Relaxed structures: I-4 ZnIn2Se4(100) on Pm-3m BaSnO3(100)

1 cell of ZnIn2Se4(100) on 4 of BaSnO3(100), with [010] along [011]; the film is strained by +2.2% and +1.0% in the plane and −1.7% along its normal. The learned potential PET-MAD placed the film on the substrate, for up to three pairs of terminations. DFT then relaxed up to 6 Å on each side of the interface, with the rest of the substrate held and the rest of the film rigid, and the same atoms of each slab alone.

The interface (20 Ba, 16 In, 60 O, 32 Se, 20 Sn and 8 Zn atoms), relaxed in r2SCAN+rVV10:
156
Lattice="4.1233 4.1233 0 -8.2465 8.2465 0 0 0 57.6" pbc="T T F"
O -0.001 2.059 6.737
O -2.059 4.122 6.737
O 2.064 4.122 6.737
O -4.124 6.182 6.737
O -0.001 6.182 6.737
O -6.182 8.245 6.737
O -2.059 8.245 6.737
O -4.124 10.306 6.737
Sn 2.06 2.06 6.755
Sn -2.063 6.184 6.755
Sn 2.06 6.184 6.755
Sn -2.063 10.307 6.755
Ba -0.002 4.12 8.728
Ba -4.125 8.243 8.728
Ba -0.002 8.243 8.728
Ba -4.125 12.366 8.728
O 2.062 2.061 8.781
O -2.062 6.184 8.781
O 2.062 6.184 8.781
O -2.062 10.307 8.781
O 0.001 2.061 10.838
O -2.059 4.122 10.838
O 2.064 4.122 10.838
O -4.122 6.184 10.838
Sn -2.061 6.183 10.843
O 0.001 6.184 10.838
Sn 2.062 6.183 10.843
O -6.183 8.245 10.838
O -2.059 8.245 10.838
Sn -6.184 10.306 10.843
O -4.123 10.308 10.838
Sn -2.061 10.306 10.843
Ba 0 0 12.898
O -2.062 2.062 12.898
O 2.062 2.062 12.898
Ba -4.123 4.123 12.898
Ba 0 4.123 12.898
O -6.185 6.185 12.898
O -2.062 6.185 12.898
Ba -4.123 8.246 12.898
Sn -2.062 2.062 14.96
O 0 2.062 14.96
Sn 2.062 2.062 14.96
O -2.062 4.123 14.96
O 2.062 4.123 14.96
Sn -6.185 6.185 14.96
O -4.123 6.185 14.96
Sn -2.062 6.185 14.96
O 0 6.185 14.96
O -6.185 8.246 14.96
O -2.062 8.246 14.96
O -4.123 10.308 14.96
Ba 0 0 17.021
O -2.062 2.062 17.021
O 2.062 2.062 17.021
Ba -4.123 4.123 17.021
Ba 0 4.123 17.021
O -6.185 6.185 17.021
O -2.062 6.185 17.021
Ba -4.123 8.246 17.021
Sn -2.062 2.062 19.083
O 0 2.062 19.083
Sn 2.062 2.062 19.083
O -2.062 4.123 19.083
O 2.062 4.123 19.083
Sn -6.185 6.185 19.083
O -4.123 6.185 19.083
Sn -2.062 6.185 19.083
O 0 6.185 19.083
O -6.185 8.246 19.083
O -2.062 8.246 19.083
O -4.123 10.308 19.083
Ba -4.124 4.124 21.125
Ba 0 4.125 21.122
O -2.067 6.191 21.145
O 2.059 6.183 21.136
Ba -8.243 8.245 21.125
Ba -4.119 8.245 21.128
O -6.169 10.303 21.142
O -2.063 10.308 21.148
Sn -2.056 2.06 23.209
O 0.002 2.068 23.162
Sn 2.064 2.064 23.214
O -2.059 4.122 23.181
O 2.068 4.123 23.187
Sn -6.177 6.187 23.23
O -4.121 6.177 23.205
Sn -2.06 6.183 23.224
O 0.003 6.174 23.178
O -6.171 8.245 23.2
O -2.057 8.249 23.201
O -4.116 10.321 23.218
Ba -0.002 0.035 25.147
Ba 0.006 4.12 25.129
Ba 0.025 8.202 25.128
Ba -4.109 8.261 25.148
O -2.052 2.066 25.244
O 1.995 2.066 25.246
O -2.032 6.174 25.26
O -2.072 10.307 25.286
Se -4.677 6.157 27.808
Se -4.848 10.341 27.887
In -2.704 10.357 29.209
In -3.196 6.301 29.836
Zn -6.123 10.225 29.832
Se 1.586 4.191 30.708
Se -2.565 3.96 30.805
Se -6.502 8.196 31.017
Se -2.517 8.405 31.086
In -0.454 4.13 32.337
In 3.647 4.148 32.333
Zn -0.411 8.201 32.317
Se -4.573 6.249 33.531
Se -4.665 10.147 33.661
Se -0.28 6.277 33.809
Se -0.547 2.061 33.931
Zn 1.611 2.049 35.129
In -2.525 6.201 35.127
In -2.514 10.31 35.141
Se 1.601 4.196 36.337
Se -2.596 3.971 36.464
Se -6.465 8.338 36.613
Se -2.609 8.246 36.735
In -0.453 4.125 37.945
In 3.66 4.139 37.93
Zn -0.451 8.234 37.933
Se -4.584 6.257 39.141
Se -4.658 10.156 39.268
Se -0.28 6.277 39.416
Se -0.547 2.061 39.539
Zn 1.611 2.049 40.737
In -2.525 6.201 40.734
In -2.514 10.31 40.749
Se 1.601 4.196 41.945
Se -2.596 3.971 42.071
Se -6.465 8.338 42.22
Se -2.609 8.246 42.343
In 3.66 4.139 43.538
Zn -0.451 8.234 43.541
In -0.453 4.125 43.553
Se -4.584 6.257 44.749
Se -4.658 10.156 44.875
Se -0.28 6.277 45.024
Se -0.547 2.061 45.146
Zn 1.64 2.039 46.336
In -2.538 6.2 46.343
In -2.517 10.293 46.354
Se 1.427 4.141 47.581
Se -2.494 3.991 47.687
Se -6.48 8.316 47.853
Se -2.588 8.253 47.974
In -0.571 0.632 48.802
Zn -0.394 7.699 48.897
In -0.528 4.229 49.482
Se -0.378 2.046 50.832
Se -0.464 6.365 50.787

The strained slab of I-4 ZnIn2Se4(100) alone (16 In, 32 Se and 8 Zn atoms), relaxed in r2SCAN+rVV10:
56
Lattice="4.1233 4.1233 0 -8.2465 8.2465 0 0 0 36" pbc="T T F"
Se -4.553 6.083 6.51
Se -4.751 10.324 6.553
In -2.611 10.376 7.839
In -3.138 6.314 8.534
Zn -6.065 10.216 8.455
Se 1.605 4.175 9.363
Se -2.556 3.971 9.481
Se -6.483 8.197 9.666
Se -2.518 8.427 9.759
In -0.425 4.12 10.998
In 3.664 4.144 10.982
Zn -0.409 8.198 10.987
Se -4.561 6.249 12.194
Se -4.651 10.147 12.322
Se -0.267 6.27 12.469
Se -0.534 2.055 12.591
Zn 1.624 2.043 13.789
In -2.512 6.195 13.787
In -2.501 10.304 13.801
Se 1.614 4.189 14.998
Se -2.584 3.965 15.124
Se -6.452 8.332 15.273
Se -2.596 8.24 15.395
In -0.44 4.119 16.605
In 3.673 4.133 16.59
Zn -0.438 8.228 16.593
Se -4.571 6.251 17.802
Se -4.645 10.149 17.928
Se -0.267 6.27 18.077
Se -0.534 2.055 18.199
Zn 1.624 2.043 19.397
In -2.512 6.195 19.394
In -2.501 10.304 19.409
Se 1.614 4.189 20.605
Se -2.584 3.965 20.732
Se -6.452 8.332 20.88
Se -2.596 8.24 21.003
In -0.44 4.119 22.213
In 3.673 4.133 22.198
Zn -0.438 8.228 22.201
Se -4.571 6.251 23.409
Se -4.645 10.149 23.535
Se -0.267 6.27 23.684
Se -0.534 2.055 23.806
Zn 1.653 2.033 24.996
In -2.525 6.193 25.003
In -2.504 10.287 25.014
Se 1.44 4.135 26.242
Se -2.481 3.985 26.347
Se -6.468 8.31 26.513
Se -2.575 8.246 26.634
In -0.558 0.626 27.462
Zn -0.381 7.692 27.557
In -0.515 4.223 28.142
Se -0.451 6.359 29.447
Se -0.365 2.04 29.492

The interface (20 Ba, 16 In, 60 O, 32 Se, 20 Sn and 8 Zn atoms), relaxed in r2SCAN+rVV10:
156
Lattice="4.1233 4.1233 0 -8.2465 8.2465 0 0 0 57.6" pbc="T T F"
O 2.059 2.06 6.797
O -2.065 6.183 6.797
O 2.059 6.183 6.797
O -2.065 10.307 6.797
Ba -4.122 4.122 6.922
Ba 0.001 4.122 6.922
Ba -8.245 8.245 6.922
Ba -4.122 8.245 6.922
Sn 2.06 2.059 8.836
Sn -2.063 6.183 8.836
Sn 2.061 6.183 8.836
Sn -2.063 10.306 8.836
O 0 2.06 8.858
O -2.061 4.122 8.858
O 2.062 4.122 8.858
O -4.123 6.183 8.858
O 0 6.183 8.858
O -6.184 8.245 8.858
O -2.061 8.245 8.858
O -4.123 10.306 8.858
O -2.063 2.062 10.907
O 2.061 2.062 10.907
Ba -0.003 4.12 10.936
Ba 4.121 4.12 10.936
O -6.186 6.185 10.907
O -2.063 6.185 10.907
Ba -4.126 8.244 10.936
Ba -0.002 8.244 10.936
Sn -2.062 2.062 12.97
O 0 2.062 12.97
Sn 2.062 2.062 12.97
O -2.062 4.123 12.97
O 2.062 4.123 12.97
Sn -6.185 6.185 12.97
O -4.123 6.185 12.97
Sn -2.062 6.185 12.97
O 0 6.185 12.97
O -6.185 8.246 12.97
O -2.062 8.246 12.97
O -4.123 10.308 12.97
Ba 0 0 15.032
O -2.062 2.062 15.032
O 2.062 2.062 15.032
Ba -4.123 4.123 15.032
Ba 0 4.123 15.032
O -6.185 6.185 15.032
O -2.062 6.185 15.032
Ba -4.123 8.246 15.032
Sn -2.062 2.062 17.094
O 0 2.062 17.094
Sn 2.062 2.062 17.094
O -2.062 4.123 17.094
O 2.062 4.123 17.094
Sn -6.185 6.185 17.094
O -4.123 6.185 17.094
Sn -2.062 6.185 17.094
O 0 6.185 17.094
O -6.185 8.246 17.094
O -2.062 8.246 17.094
O -4.123 10.308 17.094
Ba 0 0 19.155
O -2.062 2.062 19.155
O 2.062 2.062 19.155
Ba -4.123 4.123 19.155
Ba 0 4.123 19.155
O -6.185 6.185 19.155
O -2.062 6.185 19.155
Ba -4.123 8.246 19.155
O -0.001 2.062 21.211
Sn 2.06 2.063 21.205
O -2.057 4.121 21.211
O 2.061 4.122 21.209
Sn -6.184 6.19 21.216
O -4.123 6.185 21.215
Sn -2.061 6.185 21.209
O -0.001 6.189 21.219
Sn 2.062 6.184 21.202
O -2.063 8.25 21.235
O -6.188 8.25 21.208
O -4.123 10.309 21.23
O 2.042 2.07 23.266
Ba -4.125 4.137 23.313
Ba -0.006 4.125 23.304
O -2.065 6.149 23.269
O -6.169 6.235 23.287
O 2.069 6.161 23.258
Ba -8.24 8.241 23.31
Ba -4.122 8.254 23.319
O -2.053 8.25 25.187
O -0.005 2.072 25.332
Sn 2.057 2.064 25.279
O -2.069 4.106 25.281
O 2.06 4.121 25.349
Sn -6.187 6.207 25.322
Sn -2.058 6.213 25.288
O 0.014 6.185 25.332
Sn 2.063 6.173 25.265
O -6.191 8.266 25.345
O -4.138 10.305 25.301
O -4.118 6.19 25.387
Se -1.974 5.143 27.92
Se -2.188 9.349 27.998
In -4.142 5.793 29.137
Zn -3.585 9.864 29.793
In -0.561 5.919 29.855
Se -4.085 12.037 30.669
Se 0.024 3.539 30.793
Se -3.978 7.77 30.921
Se 0.04 7.998 31.127
Zn -1.948 3.622 32.291
In 2.119 3.671 32.313
In -6.154 7.803 32.307
Se -1.993 5.801 33.507
Se -2.088 9.683 33.634
Se 2.304 5.816 33.781
Se -6.209 9.848 33.904
In -4.053 5.726 35.114
In 0.06 5.741 35.099
Zn -4.051 9.835 35.102
Se -4.061 11.982 36.31
Se -0.012 3.511 36.436
Se -3.881 7.878 36.585
Se -0.024 7.786 36.707
Zn -1.989 3.65 37.905
In 2.132 3.665 37.918
In -6.125 7.802 37.903
Se -1.999 5.797 39.114
Se -2.074 9.696 39.24
Se 2.304 5.816 39.389
Se -6.209 9.848 39.511
In -4.053 5.726 40.721
In 0.06 5.741 40.707
Zn -4.051 9.835 40.709
Se -4.061 11.982 41.918
Se -0.012 3.511 42.044
Se -3.881 7.878 42.193
Se -0.024 7.786 42.315
Zn -1.989 3.65 43.513
In 2.132 3.665 43.525
In -6.125 7.802 43.511
Se -1.999 5.797 44.722
Se -2.074 9.696 44.848
Se 2.304 5.816 44.997
Se -6.209 9.848 45.119
In -4.055 5.709 46.326
In 0.047 5.739 46.316
Zn -4.022 9.826 46.308
Se -4.235 11.928 47.554
Se 0.091 3.531 47.66
Se -3.896 7.856 47.826
Se -0.003 7.793 47.947
In -6.233 8.418 48.775
Zn -1.932 3.115 48.869
In 2.057 3.769 49.455
Se 2.121 5.904 50.759
Se -6.04 9.833 50.805
